Relaxed structures from a DFT study of interstitial H in amorphous In-Ga-Zn oxide (In:Ga:Zn = 1:1:2)

They can include metastable forms and reference structures, such as a clean host or a free molecule. Learned potentials proposed many of the starting structures, and made any amorphous part.

A periodic cell (Ga18HIn18O90Zn36, charge +1), relaxed in HSE06:
163
Lattice="12.7859 0 0 0 12.7859 0 0 0 12.7859" pbc="T T T"
Ga 12.651 8.439 0.096
In 4.85 10.207 0.24
Zn 11.084 11.366 0.272
O 12.699 10.256 0.409
O 2.966 5.576 0.471
In 11.292 1.957 0.618
O 4.856 12.263 0.587
Zn 7.248 7.641 0.717
O 6.856 9.654 0.686
O 9.633 10.174 0.719
In 10.529 5.593 0.811
O 6.588 2.595 0.987
Zn 8.314 3.524 0.988
O 7.923 12.57 1.006
In 1.05 5.67 1.187
O 1.531 12.628 1.279
O 11.149 0.103 1.48
Zn 6.288 0.651 1.54
O 10.201 3.488 1.531
O 0.748 7.698 1.499
O 3.031 10.27 1.488
Ga 1.264 10.831 1.476
Ga 8.102 10.834 1.479
In 4.512 6.412 1.649
O 8.94 6.958 1.594
Zn 10.035 8.553 1.653
O 0.197 2.502 1.837
O 11.9 5.64 2.344
Zn 4.01 11.92 2.44
O 6.264 7.297 2.513
O 4.724 4.65 2.694
In 1.418 1.111 2.941
Zn 6.198 3.45 2.901
O 7.97 4.299 2.929
O 1.587 4.698 2.993
Zn 12.456 3.873 3.099
Zn 7.918 6.22 3.103
O 3.191 7.278 3.146
Ga 10.964 0.315 3.248
O 3.182 2.174 3.178
Zn 12.371 7.305 3.152
O 0.931 10.267 3.195
O 5.505 0.199 3.256
O 11.087 8.699 3.262
O 8.034 10.268 3.25
Ga 3.241 3.948 3.439
In 2.998 9.292 3.395
O 4.98 10.133 3.374
Zn 9.653 3.461 3.479
O 9.565 1.43 3.66
O 2.784 12.521 3.925
In 6.414 8.717 3.989
Ga 12.082 10.05 3.965
O 10.783 11.434 4.046
O 12.454 0.982 4.147
Zn 2.064 6.193 4.286
Ga 4.283 1.165 4.472
O 5.626 2.593 4.573
O 11.168 3.924 4.561
Ga 9.067 10.844 4.624
Zn 5.949 11.524 4.619
O 8.044 7.335 4.74
O 0.31 6.677 4.923
O 3.083 4.711 5.188
Ga 8.914 1.194 5.33
O 2.92 9.674 5.435
O 8.28 12.303 5.529
Zn 11.572 5.465 5.563
O 6.785 9.982 5.63
O 5.1 7.481 5.747
O 12.516 9.629 5.701
Zn 2.941 11.602 5.669
O 4.812 12.502 5.807
Ga 12.211 1.226 5.938
O 8.175 2.765 5.902
O 3.344 1.798 6.013
Zn 9.338 8.103 6.034
Ga 6.364 3.143 6.125
Zn 4.495 5.638 6.136
Zn 6.979 6.603 6.182
O 9.673 10.017 6.168
O 10.417 1.449 6.502
O 6.295 4.912 6.551
O 10.913 7.115 6.586
In 0.32 7.912 6.617
Ga 3.796 8.555 6.563
O 12.704 12.515 6.834
O 0.556 2.308 6.902
In 2.54 3.442 6.895
Zn 9.615 3.424 6.945
O 2.334 7.557 7.124
In 11.623 10.825 7.083
Ga 6.568 9.33 7.326
Zn 8.522 11.397 7.31
O 11.07 4.513 7.36
O 7.715 7.851 7.516
In 4.352 0.709 7.583
O 2.627 11.946 7.61
O 5.781 2.392 7.736
O 1.113 4.732 7.799
O 3.819 4.957 7.905
O 4.835 9.252 7.921
Zn 1.329 0.702 7.951
O 10.246 11.638 8.372
In 12.504 3.441 8.507
In 10.89 6.249 8.515
O 0.264 9.97 8.491
O 7.352 10.47 8.523
O 7.987 0.348 8.572
In 10.029 0.906 8.562
O 2.857 1.986 8.586
In 2.225 6.179 8.674
O 12.773 7.201 8.675
O 9.153 2.838 8.825
Ga 1.719 11.046 8.98
In 7.134 2.144 9.246
Zn 5.247 4.797 9.151
O 5.19 12.442 9.189
O 11.779 1.659 9.338
Zn 7.752 7.314 9.376
Zn 4.559 10.511 9.397
Ga 6.965 11.914 9.669
O 9.38 6.267 9.829
Ga 12.514 8.725 9.752
O 1.083 12.582 9.787
O 6.181 6.284 9.91
O 10.743 9.018 10.038
O 2.808 10.08 10.033
O 11.477 4.514 10.114
Zn 10.077 10.837 10.188
Ga 3.168 2.517 10.283
O 3.173 6.682 10.391
Ga 12.38 0.431 10.596
O 7.3 3.726 10.622
O 4.589 3.675 10.737
In 9.493 3.743 10.715
O 1.869 3.78 10.664
H 11.913 4.892 10.923
O 8.367 11.527 10.91
O 5.71 10.769 11.024
O 6.669 1.059 11.073
Zn 2.614 8.496 11.149
Zn 5.073 7.195 11.205
Zn 9.817 7.755 11.229
O 0.692 8.331 11.241
O 11.162 12.069 11.236
O 7.906 8.077 11.276
Zn 4.981 12.782 11.426
O 3.405 1.17 11.482
Zn 3.197 5.033 11.49
Zn 7.241 5.537 11.501
Zn 7.471 9.906 11.553
O 9.74 1.964 11.887
Zn 6.008 2.837 11.924
Zn 0.534 3.407 11.916
Zn 8.443 0.458 12.037
O 0.164 1.532 11.989
O 4.154 8.441 12.312
O 8.929 4.912 12.373
Zn 1.938 0.682 12.476
O 12.431 4.926 12.534
O 5.961 6.278 12.774
O 11.003 7.597 12.765

A periodic cell (Ga18HIn18O90Zn36, charge +1), relaxed in r2SCAN:
163
Lattice="12.7859 0 0 0 12.7859 0 0 0 12.7859" pbc="T T T"
O 5.91 6.475 0.038
In 4.862 10.226 0.093
O 11.138 7.702 0.281
Ga 0.009 8.492 0.254
Zn 11.121 11.434 0.331
O 12.771 10.327 0.428
O 3.034 5.518 0.489
O 4.97 12.259 0.482
In 11.527 2.264 0.591
Zn 8.441 2.977 0.62
O 6.896 9.604 0.618
O 9.695 10.15 0.729
In 10.581 5.619 0.968
Zn 7.189 7.673 0.954
O 7.988 12.548 1.014
O 6.622 2.535 1.147
In 1.091 5.52 1.172
O 1.567 12.729 1.223
O 11.155 0.304 1.357
Ga 8.128 10.795 1.443
O 10.046 3.61 1.474
O 3.111 10.33 1.505
Ga 1.356 10.94 1.462
Zn 6.34 0.616 1.573
O 8.925 6.91 1.608
O 0.936 7.625 1.555
In 4.506 6.408 1.72
Zn 10.057 8.569 1.785
O 0.329 2.491 1.943
O 12.015 5.616 2.425
Zn 4.15 11.803 2.509
O 4.84 4.608 2.692
O 6.274 7.247 2.651
In 1.494 1.05 3.006
Zn 6.35 3.432 2.967
O 1.725 4.669 3.016
Ga 10.939 0.37 3.139
O 3.27 2.114 3.209
Zn 12.656 3.855 3.215
Zn 7.944 6.162 3.192
Zn 12.515 7.303 3.178
O 8.051 10.193 3.219
O 0.971 10.3 3.168
O 5.572 0.135 3.296
O 3.276 7.264 3.264
O 11.166 8.649 3.328
In 2.984 9.286 3.42
Zn 9.701 3.506 3.495
Ga 3.374 3.891 3.457
O 7.984 4.315 3.47
O 4.982 10.12 3.481
O 9.55 1.471 3.663
O 10.782 11.427 3.883
Ga 12.126 10.066 3.971
O 2.857 12.441 3.97
O 12.473 0.829 4.097
In 6.412 8.708 4.089
Zn 2.121 6.141 4.336
Ga 4.314 1.101 4.519
O 11.289 3.847 4.503
Ga 9.111 10.865 4.548
O 5.633 2.557 4.635
Zn 6.101 11.569 4.736
O 8.071 7.324 4.79
O 0.358 6.612 4.942
O 3.181 4.652 5.205
Ga 8.938 1.237 5.367
O 8.227 12.297 5.441
Zn 11.534 5.406 5.521
O 2.863 9.594 5.495
O 12.538 9.589 5.703
O 6.806 9.96 5.721
Zn 2.98 11.519 5.726
Ga 12.214 0.969 5.883
O 5.135 7.435 5.886
O 4.85 12.446 5.9
O 3.313 1.699 6.036
Zn 9.383 8.073 6.062
O 9.692 10.005 6.094
O 8.132 2.65 6.233
Ga 6.327 3.064 6.21
Zn 4.476 5.63 6.242
Zn 7.05 6.444 6.158
O 10.449 1.132 6.459
O 10.969 7.083 6.619
In 0.324 7.846 6.642
Ga 3.725 8.468 6.637
O 0.56 2.127 6.781
O 6.324 4.835 6.822
O 0.052 12.317 6.801
In 2.478 3.371 6.85
O 10.798 4.379 7.146
In 11.599 10.737 7.118
O 2.305 7.441 7.228
Zn 8.448 11.254 7.223
Ga 6.516 9.159 7.353
Zn 8.949 3.922 7.489
O 7.746 7.748 7.473
O 0.949 4.649 7.613
In 4.27 0.631 7.667
O 2.674 11.858 7.71
O 5.632 2.356 7.819
O 3.723 4.866 7.922
Zn 1.294 0.637 7.98
O 4.777 9.233 7.955
In 12.248 3.264 8.131
O 10.183 11.508 8.392
In 9.847 0.806 8.461
In 10.935 6.02 8.494
O 0.242 9.854 8.546
O 7.398 10.264 8.517
O 7.853 0.102 8.558
O 2.788 1.956 8.627
In 2.061 5.958 8.768
O 12.745 7.071 8.776
O 8.807 2.635 9.035
Zn 5.285 4.833 8.991
O 8.996 5.432 8.977
Ga 1.641 11.008 9.048
O 11.607 1.537 9.205
Zn 7.845 7.024 9.237
In 6.888 1.789 9.303
Zn 4.469 10.437 9.434
O 5.217 12.508 9.449
Ga 6.934 11.592 9.708
Ga 12.487 8.611 9.817
O 0.965 12.556 9.783
O 11.565 4.303 9.873
O 6.151 6.269 9.908
O 10.711 8.914 10.132
Ga 3.198 2.679 10.242
O 2.749 10.138 10.174
Zn 10.085 10.78 10.218
O 3.178 6.732 10.332
O 1.993 4.094 10.455
Ga 12.269 0.48 10.576
In 9.557 3.78 10.628
O 4.763 3.717 10.679
O 5.818 10.377 10.867
O 8.339 11.39 10.98
Zn 0.233 3.781 11.135
Zn 5.014 7.265 11.141
O 8.1 7.767 11.134
Zn 2.556 8.468 11.149
O 6.704 1.279 11.286
O 0.658 8.245 11.323
O 11.042 12.126 11.273
H 11.092 5.548 11.414
Zn 4.936 0.284 11.489
Zn 3.324 5.139 11.493
Zn 7.543 9.6 11.488
O 3.351 1.426 11.562
O 10.146 5.684 11.617
Zn 7.254 5.87 11.586
Zn 9.969 7.823 11.557
O 0.134 1.785 11.763
O 7.771 4.08 11.768
Zn 8.609 0.347 12.039
O 9.71 2.055 12.019
Zn 6.046 3.046 12.082
O 4.078 8.444 12.319
Zn 1.795 1.002 12.495
O 12.417 4.583 12.745

A periodic cell (Ga18HIn18O90Zn36, charge +1), relaxed in HSE06:
163
Lattice="12.7859 0 0 0 12.7859 0 0 0 12.7859" pbc="T T T"
O 5.902 6.486 0.048
In 4.871 10.23 0.092
Ga 0.008 8.494 0.241
O 11.14 7.707 0.271
Zn 11.135 11.417 0.33
O 0.002 10.321 0.448
O 3.045 5.549 0.5
O 4.964 12.248 0.469
In 11.492 2.204 0.599
Zn 8.44 3.003 0.622
O 6.896 9.608 0.619
O 9.694 10.15 0.736
In 10.611 5.622 0.955
Zn 7.192 7.674 0.958
O 7.971 12.539 1.012
O 6.623 2.53 1.141
In 1.109 5.561 1.18
O 1.572 12.715 1.242
O 11.141 0.275 1.382
O 10.074 3.61 1.447
Ga 8.134 10.794 1.442
O 0.927 7.639 1.549
O 3.122 10.323 1.523
Ga 1.366 10.926 1.488
Zn 6.329 0.612 1.572
O 8.938 6.905 1.596
In 4.519 6.391 1.741
Zn 10.071 8.564 1.781
O 0.294 2.464 1.932
O 12.013 5.631 2.425
Zn 4.136 11.809 2.513
O 4.824 4.599 2.707
O 6.276 7.254 2.655
In 1.484 1.049 3.005
Zn 6.343 3.43 2.968
O 1.719 4.667 3.001
Ga 10.953 0.36 3.163
O 3.244 2.116 3.223
Zn 12.64 3.861 3.177
Zn 7.962 6.169 3.188
O 3.266 7.263 3.247
Zn 12.514 7.312 3.177
O 8.07 10.203 3.221
O 0.984 10.285 3.188
O 5.555 0.138 3.294
O 11.177 8.664 3.327
O 7.991 4.314 3.412
In 3.013 9.277 3.425
Zn 9.7 3.493 3.474
Ga 3.356 3.888 3.464
O 4.998 10.114 3.48
O 9.566 1.461 3.675
O 10.8 11.425 3.911
Ga 12.139 10.064 3.988
O 2.848 12.453 3.974
O 12.483 0.835 4.111
In 6.454 8.732 4.06
Zn 2.116 6.134 4.329
Ga 4.303 1.104 4.522
O 11.282 3.854 4.482
O 5.632 2.546 4.635
Ga 9.123 10.867 4.558
Zn 6.072 11.562 4.734
O 8.069 7.332 4.784
O 0.359 6.614 4.944
O 3.155 4.642 5.209
Ga 8.95 1.233 5.373
O 8.251 12.296 5.449
Zn 11.53 5.396 5.513
O 2.889 9.594 5.486
O 12.532 9.578 5.723
O 6.802 9.956 5.708
Zn 2.976 11.52 5.726
Ga 12.221 0.98 5.895
O 5.108 7.416 5.891
O 4.84 12.457 5.9
O 3.316 1.713 6.047
Zn 7.01 6.479 6.149
Zn 9.376 8.07 6.072
O 9.7 10.001 6.098
O 8.14 2.648 6.224
Ga 6.337 3.059 6.201
Zn 4.482 5.596 6.234
O 10.457 1.142 6.467
O 10.96 7.062 6.617
In 0.303 7.83 6.637
Ga 3.722 8.462 6.636
O 0.558 2.133 6.803
O 6.319 4.831 6.765
O 0.048 12.321 6.797
In 2.481 3.37 6.869
In 11.611 10.744 7.122
O 10.824 4.364 7.157
O 2.282 7.463 7.235
Zn 8.468 11.254 7.226
Ga 6.512 9.171 7.342
Zn 8.974 3.904 7.489
O 7.729 7.755 7.474
In 4.275 0.641 7.659
O 0.965 4.635 7.654
O 2.672 11.872 7.709
O 5.656 2.344 7.811
O 3.719 4.869 7.926
O 4.779 9.232 7.944
Zn 1.309 0.642 7.975
In 12.26 3.264 8.158
O 10.199 11.518 8.383
In 9.862 0.809 8.458
In 10.943 6.004 8.487
O 7.388 10.279 8.499
O 7.882 0.105 8.569
O 2.811 1.958 8.631
O 0.229 9.878 8.564
In 2.071 5.975 8.751
O 12.725 7.081 8.764
O 8.812 2.632 9.042
Zn 5.24 4.831 9.041
O 9.013 5.436 8.971
Ga 1.636 11.023 9.044
O 11.605 1.54 9.214
Zn 7.835 7.007 9.231
In 6.902 1.774 9.284
Zn 4.477 10.444 9.423
O 5.231 12.511 9.422
Ga 6.943 11.595 9.7
Ga 12.476 8.618 9.81
O 0.968 12.572 9.777
O 11.554 4.293 9.884
O 6.146 6.26 9.919
O 10.708 8.914 10.135
O 2.752 10.147 10.144
Zn 10.098 10.789 10.211
Ga 3.189 2.662 10.258
O 3.16 6.718 10.334
O 1.982 4.058 10.482
Ga 12.275 0.481 10.575
In 9.552 3.775 10.631
O 4.744 3.706 10.697
O 5.823 10.405 10.863
O 8.345 11.39 10.97
O 8.093 7.769 11.134
Zn 2.552 8.483 11.121
Zn 0.22 3.784 11.168
Zn 5.003 7.259 11.151
O 6.693 1.279 11.259
O 0.654 8.269 11.311
O 11.079 12.107 11.273
H 11.09 5.532 11.412
Zn 4.927 0.272 11.471
Zn 3.277 5.127 11.507
Zn 9.966 7.807 11.546
Zn 7.536 9.606 11.486
O 3.335 1.402 11.564
O 10.149 5.67 11.62
Zn 7.245 5.874 11.595
O 0.111 1.779 11.785
O 7.773 4.083 11.762
Zn 8.56 0.351 12.036
O 9.697 2.048 12.018
Zn 6.053 3.037 12.076
O 4.08 8.485 12.278
Zn 1.781 1.001 12.516
O 12.456 4.684 12.734

A periodic cell (Ga18HIn18O90Zn36, charge -1), relaxed in r2SCAN:
163
Lattice="12.7859 0 0 0 12.7859 0 0 0 12.7859" pbc="T T T"
Zn 1.726 1.651 0.085
O 5.974 6.322 0.052
O 11.02 7.623 0.061
In 4.867 10.27 0.099
Ga 12.67 8.479 0.213
Zn 11.069 11.418 0.245
O 12.7 10.321 0.409
In 11.406 2.084 0.529
O 2.974 5.97 0.517
O 4.894 12.336 0.471
Zn 8.505 3.188 0.696
O 6.852 9.656 0.685
Zn 7.274 7.654 0.79
O 9.639 10.214 0.753
In 10.52 5.585 0.899
O 6.652 2.635 0.984
O 7.938 12.592 1.019
O 1.631 0.009 1.182
In 1.062 5.687 1.227
O 11.172 0.202 1.384
O 3.062 10.337 1.425
Ga 1.319 11.013 1.351
Zn 6.296 0.704 1.487
Ga 8.077 10.847 1.494
O 10.233 3.446 1.588
O 0.42 2.423 1.748
In 4.557 6.476 1.747
O 8.955 6.985 1.666
O 0.685 7.707 1.657
Zn 10.058 8.581 1.664
Zn 4.096 11.893 2.381
O 11.84 5.557 2.519
O 4.803 4.601 2.602
O 6.331 7.277 2.607
Zn 6.385 3.533 2.911
In 1.485 0.989 3.025
Zn 12.618 3.776 3.026
O 1.678 4.704 3.001
O 0.953 10.43 3.102
O 5.563 0.182 3.214
Ga 10.939 0.323 3.156
O 3.23 2.138 3.162
O 8.114 4.337 3.24
Zn 8.027 6.234 3.227
Zn 12.272 7.223 3.31
O 3.258 7.335 3.268
O 11.096 8.713 3.28
O 7.96 10.304 3.272
Ga 3.341 3.917 3.416
In 2.931 9.363 3.366
O 4.958 10.144 3.409
O 9.562 1.435 3.646
Zn 9.826 3.488 3.551
Ga 12.132 10.085 3.903
O 10.757 11.424 3.933
O 2.893 12.445 3.924
O 12.458 0.882 4.083
In 6.337 8.682 4.097
Zn 2.116 6.208 4.328
Ga 4.357 1.141 4.449
O 5.653 2.612 4.54
O 11.508 3.576 4.602
Ga 9.083 10.838 4.591
Zn 6.046 11.524 4.605
O 8.098 7.365 4.857
O 0.342 6.62 5.003
O 3.181 4.689 5.154
Ga 8.882 1.183 5.304
O 2.89 9.622 5.451
O 8.23 12.288 5.498
O 12.575 9.636 5.628
Zn 12.284 4.952 5.721
O 6.765 9.961 5.691
Zn 3.04 11.54 5.668
O 5.12 7.461 5.81
O 4.894 12.477 5.821
Ga 12.14 1.241 5.855
O 8.138 2.724 5.946
O 3.356 1.727 5.955
Ga 6.338 3.126 6.138
Zn 4.491 5.635 6.223
Zn 7.034 6.549 6.242
Zn 9.379 8.104 6.176
O 9.66 10.049 6.151
O 10.368 1.421 6.488
O 6.285 4.892 6.622
Ga 3.748 8.501 6.604
In 0.308 7.927 6.701
O 12.645 12.484 6.726
O 0.565 2.245 6.825
In 2.526 3.377 6.805
Zn 9.571 3.425 6.954
O 10.984 7.483 6.993
In 11.594 10.77 7.046
O 11.026 4.531 7.235
O 2.325 7.487 7.204
O 0.946 4.81 7.257
Zn 8.473 11.396 7.305
Ga 6.535 9.295 7.382
In 4.332 0.655 7.607
O 7.697 7.827 7.601
O 2.62 11.874 7.575
O 5.745 2.327 7.721
Zn 1.26 0.613 7.87
O 3.731 4.872 7.92
O 4.791 9.238 7.946
In 12.552 3.407 8.438
O 0.258 9.825 8.433
O 10.214 11.587 8.373
O 2.823 1.917 8.519
O 7.312 10.489 8.529
O 7.918 0.321 8.642
In 9.977 0.874 8.565
In 10.973 6.145 8.599
In 2.049 5.967 8.715
O 9.089 2.832 8.814
O 0.106 7.054 8.872
Ga 1.702 10.956 8.938
O 11.784 1.571 9.199
In 7.084 2.16 9.276
Zn 5.087 4.873 9.269
O 5.066 12.435 9.339
Zn 7.757 7.264 9.444
Zn 4.519 10.436 9.463
O 1.008 12.492 9.668
Ga 12.54 8.65 9.813
Ga 6.887 11.869 9.758
O 1.504 3.863 9.857
O 9.373 6.175 9.873
O 11.492 4.414 9.987
O 6.14 6.297 9.965
O 2.753 9.967 10.018
O 10.786 9.026 10.146
Ga 2.921 2.613 10.203
Zn 10.119 10.857 10.213
O 3.107 6.475 10.449
Ga 12.438 0.491 10.574
O 7.226 3.778 10.641
In 9.511 3.907 10.615
O 4.419 3.693 10.766
O 5.82 10.597 10.938
O 8.383 11.523 10.95
O 6.572 1.093 11.115
Zn 2.59 8.345 11.138
O 11.144 12.184 11.233
Zn 0.195 3.949 11.294
Zn 5.002 7.135 11.262
Zn 9.882 7.695 11.275
O 7.978 8.005 11.338
O 0.689 8.314 11.346
Zn 4.712 0.27 11.393
O 3.1 1.34 11.499
Zn 7.243 5.551 11.597
Zn 7.568 9.841 11.564
Zn 3.086 4.91 11.747
O 0.043 1.872 11.769
Zn 5.949 2.899 11.933
Zn 8.418 0.454 12.025
O 9.545 2.099 11.994
O 4.144 8.482 12.254
H 2.105 3.618 12.399
O 8.942 4.91 12.405
O 12.377 4.903 12.764

A periodic cell (Ga18HIn18O90Zn36, charge -1), relaxed in HSE06:
163
Lattice="12.7859 0 0 0 12.7859 0 0 0 12.7859" pbc="T T T"
O 10.984 7.538 0.043
Zn 1.663 1.393 0.052
O 12.344 4.825 0.145
O 6.021 6.364 0.067
In 4.891 10.297 0.101
Ga 12.658 8.318 0.205
Zn 11.145 11.332 0.254
In 11.395 2.006 0.528
O 3.149 6.114 0.454
O 12.72 10.149 0.498
O 4.863 12.345 0.485
Zn 8.495 3.126 0.636
O 6.862 9.673 0.679
Zn 7.3 7.678 0.813
O 9.655 10.185 0.751
O 6.641 2.632 0.989
In 10.489 5.533 0.954
O 7.92 12.576 1.011
In 1.294 5.525 1.051
O 1.575 12.655 1.219
O 11.16 0.138 1.371
Ga 1.349 10.865 1.4
Zn 6.293 0.703 1.496
O 10.198 3.329 1.533
O 3.117 10.275 1.457
Ga 8.109 10.841 1.486
O 0.539 7.37 1.619
O 0.429 2.35 1.733
O 8.951 6.986 1.674
Zn 10.085 8.56 1.667
In 4.635 6.465 1.806
Zn 4.132 11.876 2.411
O 4.796 4.584 2.622
O 6.359 7.301 2.642
Zn 6.42 3.549 2.936
O 1.669 4.697 2.931
O 11.349 5.306 2.864
In 1.5 0.944 3.014
Zn 12.64 3.746 2.982
O 1.009 10.27 3.134
O 5.577 0.204 3.238
Ga 10.995 0.267 3.153
O 3.209 2.13 3.174
O 8.153 4.342 3.279
Zn 8.082 6.238 3.262
Zn 12.162 6.991 3.278
O 3.262 7.324 3.256
O 11.155 8.614 3.262
O 8.013 10.288 3.267
Ga 3.337 3.899 3.441
In 3.03 9.346 3.418
O 5.021 10.162 3.425
Zn 9.937 3.546 3.485
O 9.671 1.441 3.662
Ga 12.16 9.985 3.904
O 10.795 11.344 3.872
O 2.914 12.434 3.915
O 12.52 0.762 4.066
In 6.447 8.747 4.075
Zn 2.083 6.215 4.272
Ga 4.354 1.159 4.462
O 5.626 2.64 4.548
Ga 9.127 10.861 4.582
O 11.749 3.307 4.719
Zn 6.053 11.566 4.651
O 8.093 7.397 4.871
O 0.315 6.544 4.994
O 3.122 4.694 5.143
Ga 8.903 1.226 5.281
O 2.952 9.659 5.465
O 8.277 12.316 5.469
Ga 12.114 1.51 5.729
O 12.57 9.64 5.661
O 6.773 9.993 5.707
Zn 3.046 11.57 5.677
Zn 12.339 4.859 5.763
O 5.09 7.469 5.839
O 4.89 12.524 5.842
O 8.121 2.746 5.923
O 3.345 1.759 5.963
Ga 6.333 3.144 6.139
O 9.688 10.08 6.147
Zn 4.464 5.636 6.186
Zn 6.98 6.601 6.241
Zn 9.361 8.142 6.205
O 10.344 1.513 6.488
O 6.261 4.915 6.578
Ga 3.74 8.515 6.63
In 0.237 7.889 6.658
O 12.53 12.656 6.662
In 2.524 3.395 6.844
O 0.582 2.304 6.878
Zn 9.537 3.447 6.976
O 10.951 7.435 6.968
In 11.634 10.885 7.009
O 2.269 7.539 7.171
O 11.036 4.516 7.256
O 0.945 4.828 7.322
Zn 8.489 11.397 7.287
Ga 6.516 9.325 7.391
In 4.318 0.702 7.616
O 7.673 7.859 7.602
O 2.575 11.928 7.553
O 5.754 2.358 7.731
Zn 1.204 0.632 7.784
O 3.708 4.913 7.905
O 4.782 9.251 7.971
O 10.219 11.63 8.352
In 9.961 0.909 8.504
O 2.857 1.964 8.538
In 12.558 3.417 8.503
O 0.213 9.928 8.476
O 7.297 10.534 8.509
O 7.915 0.359 8.649
In 10.969 6.143 8.593
In 2.034 6.04 8.67
O 9.057 2.865 8.82
O 0.074 7.106 8.839
Ga 1.673 11.032 8.938
O 11.699 1.623 9.258
In 7.076 2.18 9.287
Zn 5.056 4.906 9.255
O 5.049 12.469 9.325
Zn 7.749 7.255 9.429
Zn 4.512 10.47 9.479
O 1.009 12.594 9.633
Ga 6.886 11.906 9.74
O 9.364 6.167 9.847
Ga 12.521 8.692 9.801
O 1.46 3.836 9.92
O 11.488 4.444 10.031
O 6.14 6.286 9.976
O 2.727 10.056 10.008
Ga 2.896 2.635 10.22
O 10.77 9.026 10.152
Zn 10.133 10.874 10.181
O 3.099 6.552 10.364
Ga 12.401 0.5 10.549
In 9.511 3.895 10.616
O 7.219 3.768 10.671
O 4.391 3.727 10.767
O 5.829 10.682 10.941
O 8.396 11.537 10.923
O 6.54 1.107 11.111
Zn 2.582 8.402 11.071
O 11.238 12.091 11.246
Zn 5.073 7.197 11.282
Zn 9.862 7.684 11.259
O 7.964 8.035 11.295
O 0.677 8.285 11.328
Zn 4.704 0.273 11.39
Zn 0.145 3.957 11.362
Zn 7.56 9.866 11.54
O 3.106 1.412 11.563
Zn 7.257 5.548 11.607
Zn 3.152 5.044 11.653
O 0.039 1.842 11.785
O 9.545 2.059 11.942
Zn 5.928 2.904 11.939
Zn 8.401 0.434 12.013
O 4.172 8.596 12.105
H 1.978 4.008 12.419
O 8.959 4.888 12.402
